Relaxed surfaces of MgSbIn4N4Ni14 (P21/m)

Miller indices refer to the conventional cell with roughly a = 7.7 Å, b = 7.6 Å, c = 10.0 Å, beta = 101.1°. A slab's termination, or an adsorbate's site, needn't be the most stable one. Unless it was free, the lattice is the bulk crystal's, which may come from another functional.

A (001) slab (16 In, 4 Mg, 16 N, 56 Ni and 4 Sb atoms), relaxed in r2SCAN:
96
Lattice="7.5737 0 0 0 7.689 0 0 0 32.0445" pbc="T T F"
Sb 1.893 1.919 6.846
In 5.68 1.923 6.959
In 1.893 5.771 6.959
Mg 5.68 5.767 7.087
Ni 0.14 0.124 7.371
Ni 3.647 0.124 7.371
Ni 0.15 3.724 7.368
Ni 3.637 3.724 7.368
Ni 5.68 3.849 9.097
Ni 3.796 5.768 9.073
Ni 7.564 5.768 9.073
Ni 5.68 7.685 9.11
Ni 0.002 1.923 9.203
Ni 3.785 1.923 9.203
N 3.791 3.852 9.179
N 7.569 3.852 9.179
N 3.792 7.683 9.183
N 7.569 7.683 9.183
Ni 1.893 3.85 9.258
Ni 1.893 7.685 9.257
In 5.68 5.765 11.031
Ni 3.795 0.005 11.114
Ni 7.565 0.005 11.114
In 1.893 1.917 11.122
In 5.68 1.923 11.081
Ni 0.001 3.841 11.106
Ni 3.786 3.841 11.106
In 1.893 5.773 11.073
N 0.006 0.016 13.04
N 3.781 0.016 13.04
Ni 3.814 1.921 13.037
Ni 7.546 1.921 13.037
N 0.007 3.832 13.029
Ni 1.893 3.837 13.02
N 3.78 3.832 13.029
Ni 3.808 5.767 12.98
Ni 7.553 5.767 12.98
Ni 1.893 0.01 13.066
Ni 5.68 3.865 13.066
Ni 5.68 7.663 13.098
Mg 1.893 1.957 14.893
In 1.893 5.746 14.864
In 5.68 1.965 15.005
Ni 3.788 3.882 14.957
Ni 7.572 3.882 14.957
Sb 5.68 5.75 15.014
Ni 3.798 7.642 14.963
Ni 7.562 7.642 14.963
Sb 1.893 0.075 17.031
In 1.893 3.86 17.039
Ni 0.001 1.943 17.088
Ni 3.785 1.943 17.088
Ni 0.011 5.872 17.082
Ni 3.775 5.872 17.082
In 5.68 0.078 17.181
Mg 5.68 3.868 17.152
Ni 1.893 5.85 18.947
Ni 1.893 1.96 18.979
N 3.794 1.992 19.015
Ni 5.68 1.988 19.024
N 7.567 1.992 19.015
Ni 0.028 3.903 19.007
Ni 3.759 3.903 19.007
N 3.793 5.809 19.004
Ni 5.68 5.815 18.979
N 7.568 5.809 19.004
Ni 0.021 0.057 19.064
Ni 3.766 0.057 19.064
Ni 3.788 1.984 20.938
Ni 7.573 1.984 20.938
In 5.68 3.908 20.922
Ni 0.009 5.82 20.931
Ni 3.778 5.82 20.931
In 1.893 0.059 21.013
In 5.68 0.052 20.972
In 1.893 3.901 20.964
Ni 5.68 1.974 22.786
Ni 3.789 3.902 22.842
Ni 7.571 3.902 22.842
Ni 5.68 5.828 22.787
N 0.005 1.972 22.866
Ni 1.893 1.976 22.947
N 3.782 1.972 22.866
N 0.005 5.831 22.861
Ni 1.893 5.828 22.935
N 3.782 5.831 22.861
Ni 0.009 0.057 22.972
Ni 3.778 0.057 22.972
Ni 3.937 2.101 24.676
Ni 7.424 2.101 24.676
Ni 3.927 5.7 24.673
Ni 7.434 5.7 24.673
Mg 1.893 0.057 24.958
In 5.68 0.053 25.086
In 1.893 3.901 25.085
Sb 5.68 3.906 25.199

A (100) slab (16 In, 4 Mg, 16 N, 56 Ni and 4 Sb atoms), relaxed in r2SCAN with the first 38 atoms held:
96
Lattice="7.5737 0 0 0 10.0312 0 0 0 28.9418" pbc="T T F"
Ni 0 0.715 11.614
Ni 3.787 0.715 11.614
N 0.008 8.847 11.96
N 3.779 8.847 11.96
Ni 5.68 8.802 12.001
Ni 1.893 8.856 11.96
Ni 0 6.958 12.372
Ni 3.787 6.958 12.372
In 1.893 4.909 12.734
Mg 5.68 4.798 12.762
Ni 0.024 2.983 13.142
Ni 3.763 2.983 13.142
In 1.893 1.093 13.504
In 5.68 1.101 13.502
Ni 3.8 9.251 13.853
Ni 7.561 9.251 13.853
Sb 5.68 7.245 14.217
In 1.893 7.396 14.182
Ni 0.011 5.234 14.725
Ni 3.776 5.234 14.725
N 3.794 3.328 15.016
N 7.566 3.328 15.016
Ni 1.893 3.404 15.042
Ni 5.68 3.358 15.013
Ni 0 1.429 15.391
Ni 3.787 1.429 15.391
Ni 5.68 9.486 15.74
Ni 1.893 9.532 15.769
N 0.007 9.562 15.767
N 3.78 9.562 15.767
Ni 3.798 7.655 16.057
Ni 7.563 7.655 16.057
In 5.68 5.493 16.6
Sb 1.893 5.645 16.565
Ni 0.013 3.639 16.929
Ni 3.774 3.639 16.929
In 1.893 1.757 17.28
In 5.68 1.765 17.279
In 5.68 5.123 7.42
Ni 5.68 1.915 7.547
N 3.815 1.784 7.587
N 7.545 1.784 7.587
Ni 0.037 3.583 7.554
Ni 3.749 3.583 7.554
Ni 1.893 1.815 7.69
Ni 0.053 9.998 7.981
Ni 3.734 9.998 7.981
Ni 5.68 7.977 8.224
N 0.002 8.155 8.197
Ni 1.893 8.205 8.239
N 3.785 8.155 8.197
Ni 0.08 6.359 8.536
Ni 3.706 6.359 8.536
Sb 1.893 4.623 8.639
Ni 0.044 2.089 9.479
Ni 3.743 2.089 9.479
In 5.68 0.322 9.717
In 1.893 0.269 9.799
Ni 3.873 8.419 10.106
Ni 7.487 8.419 10.106
In 5.68 6.312 10.371
Mg 1.893 6.706 10.494
Ni 0.104 4.516 10.756
Ni 3.683 4.516 10.756
N 3.803 2.685 11.245
N 7.557 2.685 11.245
Ni 1.893 2.649 11.261
Ni 5.68 2.659 11.298
Ni 3.822 9.88 17.62
Ni 7.539 9.88 17.62
Mg 1.893 8.02 18.116
In 5.68 7.912 18.163
Ni 1.893 4.11 18.636
Ni 3.827 5.946 18.583
Ni 7.533 5.946 18.583
N 3.79 4.03 18.81
N 7.571 4.03 18.81
Ni 5.68 4.069 18.865
Ni 3.809 2.145 19.132
Ni 7.551 2.145 19.132
Ni 5.68 0.212 19.437
N 0.019 0.244 19.478
N 3.768 0.244 19.478
Ni 1.893 0.269 19.487
Ni 0.011 8.434 19.942
Ni 3.775 8.434 19.942
Ni 0.239 4.287 20.589
Ni 3.548 4.287 20.589
Mg 5.68 6.195 20.639
In 1.893 6.392 20.618
Ni 3.938 0.656 21.252
Ni 7.423 0.656 21.252
In 5.68 2.733 21.308
In 1.893 2.447 21.384
Sb 5.68 8.924 21.879
In 1.893 9.136 22.057

A (10-1) slab (16 In, 4 Mg, 16 N, 56 Ni and 4 Sb atoms), relaxed in r2SCAN with the first 42 atoms held:
96
Lattice="7.5737 0 0 0 11.4488 0 0 0 28.14" pbc="T T F"
Ni 3.811 4.886 11.425
Ni 7.55 4.886 11.425
N 3.794 9.211 11.731
Ni 5.68 9.236 11.749
N 7.566 9.211 11.731
Ni 1.893 9.251 11.801
Ni 0 2.234 12.14
Ni 3.787 2.234 12.14
In 1.893 6.537 12.396
In 5.68 6.544 12.4
Ni 0.011 10.835 12.771
Ni 3.776 10.835 12.771
N 0.008 3.926 13.077
Ni 1.893 3.933 13.083
N 3.779 3.926 13.077
Ni 5.68 3.865 13.078
Ni 0.013 8.183 13.374
Ni 3.774 8.183 13.374
Sb 5.68 1.233 13.715
In 1.893 1.369 13.79
Ni 0 5.581 14.07
Ni 3.787 5.581 14.07
In 5.68 9.793 14.35
Sb 1.893 9.93 14.425
Ni 3.8 2.98 14.766
Ni 7.561 2.98 14.766
N 3.794 7.236 15.063
Ni 5.68 7.23 15.057
N 7.566 7.236 15.063
Ni 1.893 7.297 15.062
Ni 3.798 0.327 15.369
Ni 7.563 0.327 15.369
In 1.893 4.618 15.74
In 5.68 4.625 15.744
Ni 0 8.928 16
Ni 3.787 8.928 16
Ni 5.68 1.911 16.339
Ni 1.893 1.927 16.391
N 0.007 1.951 16.409
N 3.78 1.951 16.409
Ni 0.024 6.277 16.715
Ni 3.763 6.277 16.715
In 1.893 5.651 7.05
Sb 1.893 2.631 7.701
Ni 0.014 6.896 8.337
Ni 3.773 6.896 8.337
Ni 1.893 11.297 8.624
N 3.83 11.329 8.643
Ni 5.68 11.29 8.625
N 7.53 11.329 8.643
In 1.893 8.609 8.81
In 5.68 8.611 8.753
Ni 0.239 4.248 8.92
Ni 3.547 4.248 8.92
Ni 0.1 1.558 9.279
Ni 3.687 1.558 9.279
Ni 5.68 5.781 9.792
N 3.8 5.859 9.801
N 7.561 5.859 9.801
In 5.68 3.117 9.946
Ni 1.893 5.962 9.897
Ni 0.083 10.183 10.07
Ni 3.704 10.183 10.07
Mg 1.893 3.259 10.538
Ni 3.826 7.57 10.786
Ni 7.535 7.57 10.786
Mg 5.68 0.41 11.018
In 1.893 0.48 11.092
In 5.68 10.635 17.069
Mg 1.893 10.577 17.169
Ni 0.007 3.621 17.316
Ni 3.78 3.621 17.316
Mg 5.68 7.905 17.613
Ni 3.833 0.798 17.9
Ni 7.528 0.798 17.9
Ni 5.68 5.163 18.268
N 0.039 5.318 18.331
N 3.748 5.318 18.331
Ni 1.893 5.545 18.417
Ni 3.944 9.688 18.929
Ni 7.417 9.688 18.929
In 1.893 8.198 19.103
In 5.68 2.611 19.195
Ni 4.071 6.906 19.241
Ni 7.29 6.906 19.241
Ni 1.893 11.159 19.612
N 0.059 11.386 19.59
N 3.727 11.386 19.59
Ni 5.68 11.404 19.591
Ni 3.819 4.249 19.799
Ni 7.542 4.249 19.799
Ni 0.156 1.609 20.195
Ni 3.631 1.609 20.195
Sb 5.68 8.576 20.477
In 1.893 3.228 20.957
In 5.68 5.483 21.113
